Relaxed surfaces of LiCuO (I4/mmm)

Miller indices refer to the conventional cell with roughly a = 8.5 Å, c = 3.8 Å. A slab's termination, or an adsorbate's site, needn't be the most stable one. Unless it was free, the lattice is the bulk crystal's, which may come from another functional.

A (110) slab (8 Cu, 8 Li and 8 O atoms), relaxed in r2SCAN:
24
Lattice="3.8234 0 0 1.9117 5.9349 0 0 0 24.2506" pbc="T T F"
Li 3.823 2.177 7.138
Li 1.912 3.758 7.138
Cu 1.912 0 7.319
O 1.912 1.821 7.306
O 3.823 4.114 7.306
Cu 1.912 1.868 9.155
Cu 3.823 4.067 9.155
Cu 1.912 0 11.049
O 1.912 1.838 10.995
O 3.823 4.097 10.995
Li 3.823 2.091 11.243
Li 1.912 3.844 11.243
Li 1.912 2.091 13.007
Li 3.823 3.844 13.007
Cu 0 0 13.201
O 3.823 1.838 13.256
O 1.912 4.097 13.256
Cu 3.823 1.868 15.095
Cu 1.912 4.067 15.095
Cu 0 0 16.932
O 3.823 1.821 16.944
O 1.912 4.114 16.944
Li 1.912 2.177 17.113
Li 3.823 3.758 17.113

A (001) slab (24 Cu, 24 Li and 24 O atoms), relaxed in r2SCAN:
72
Lattice="8.3933 0 0 0 8.3933 0 0 0 23.6986" pbc="T T F"
Li 3.051 0 7.102
Li 5.342 0 7.102
O 4.197 1.585 7.061
Cu 2.884 2.884 7.065
Cu 5.509 2.884 7.065
Li 0 3.051 7.102
O 1.585 4.197 7.061
O 6.809 4.197 7.061
Li 0 5.342 7.102
Cu 2.884 5.509 7.065
Cu 5.509 5.509 7.065
O 4.197 6.809 7.061
O 2.599 0 8.974
O 5.794 0 8.974
Cu 1.336 1.336 8.973
Li 4.197 1.272 8.984
Cu 7.057 1.336 8.973
O 0 2.599 8.974
Li 1.272 4.197 8.984
Li 7.121 4.197 8.984
O 0 5.794 8.974
Cu 1.336 7.057 8.973
Li 4.197 7.121 8.984
Cu 7.057 7.057 8.973
Li 2.956 0 10.889
Li 5.437 0 10.889
O 4.197 1.598 10.898
Cu 2.864 2.864 10.903
Cu 5.529 2.864 10.903
Li 0 2.956 10.889
O 1.598 4.197 10.898
O 6.795 4.197 10.898
Li 0 5.437 10.889
Cu 2.864 5.529 10.903
Cu 5.529 5.529 10.903
O 4.197 6.795 10.898
O 2.598 0 12.801
O 5.795 0 12.801
Li 4.197 1.24 12.81
Cu 1.333 1.333 12.795
Cu 7.06 1.333 12.795
O 0 2.598 12.801
Li 1.24 4.197 12.81
Li 7.153 4.197 12.81
O 0 5.795 12.801
Cu 1.333 7.06 12.795
Cu 7.06 7.06 12.795
Li 4.197 7.153 12.81
Li 2.925 0 14.715
Li 5.469 0 14.715
O 4.197 1.597 14.725
Li 0 2.925 14.715
Cu 2.861 2.861 14.725
Cu 5.533 2.861 14.725
O 1.597 4.197 14.725
O 6.796 4.197 14.725
Li 0 5.469 14.715
Cu 2.861 5.533 14.725
Cu 5.533 5.533 14.725
O 4.197 6.796 14.725
O 2.612 0 16.638
O 5.781 0 16.638
Li 4.197 1.146 16.596
Cu 1.312 1.312 16.634
Cu 7.081 1.312 16.634
O 0 2.612 16.638
Li 1.146 4.197 16.596
Li 7.248 4.197 16.596
O 0 5.781 16.638
Cu 1.312 7.081 16.634
Cu 7.081 7.081 16.634
Li 4.197 7.248 16.596

A (210) slab (24 Cu, 24 Li and 24 O atoms), relaxed in r2SCAN:
72
Lattice="3.8234 0 0 0 18.7679 0 0 0 28.8058" pbc="T T F"
Li 0 1.135 7.089
O 1.912 1.012 7.338
Cu 1.912 18.06 7.935
Li 0 15.969 8.45
O 1.912 16.337 8.509
Li 1.912 14.469 8.976
Cu 1.912 1.62 9.055
O 0 14.216 9.254
Cu 0 12.511 9.865
Cu 1.912 16.897 10.275
Li 1.912 10.429 10.388
O 0 10.795 10.445
O 1.912 2.251 10.757
Li 0 8.925 10.9
Li 0 2.426 11.018
Cu 0 14.873 10.985
O 1.912 8.678 11.181
Cu 1.912 0.537 11.439
Cu 1.912 6.974 11.793
O 1.912 17.555 11.996
Cu 0 11.339 12.213
Li 0 17.414 12.308
Li 1.912 3.296 12.429
Li 0 4.953 12.376
O 1.912 5.267 12.383
O 0 15.436 12.737
O 0 3.054 12.887
Cu 1.912 9.295 12.927
Li 1.912 15.757 12.89
Cu 0 13.72 13.393
Cu 0 1.29 13.457
O 0 11.965 13.942
Li 1.912 18.001 13.966
O 0 18.337 14.115
Cu 1.912 5.77 14.156
Li 1.912 11.812 14.258
Li 0 16.34 14.548
Cu 0 3.614 14.65
O 1.912 9.815 14.691
Li 0 10.151 14.84
O 1.912 16.187 14.864
Cu 1.912 8.094 15.349
Cu 1.912 14.432 15.413
Cu 0 0.089 15.879
O 1.912 6.33 15.919
Li 0 12.394 15.916
O 1.912 12.716 16.068
O 0 4.117 16.423
Li 1.912 4.431 16.43
Li 0 6.088 16.377
Li 1.912 10.738 16.498
Cu 1.912 16.812 16.592
O 0 10.597 16.81
Cu 0 2.41 17.013
Cu 0 8.847 17.367
O 0 0.706 17.625
Li 1.912 6.958 17.787
Cu 1.912 13.279 17.821
Li 1.912 0.459 17.906
O 0 7.133 18.049
O 1.912 17.357 18.361
Li 0 17.723 18.418
Cu 0 11.254 18.531
Cu 1.912 15.641 18.94
O 1.912 13.936 19.552
Cu 0 7.764 19.751
Li 0 13.683 19.829
O 0 11.815 20.297
Li 1.912 12.183 20.356
Cu 0 10.092 20.87
O 0 8.372 21.468
Li 1.912 8.249 21.717
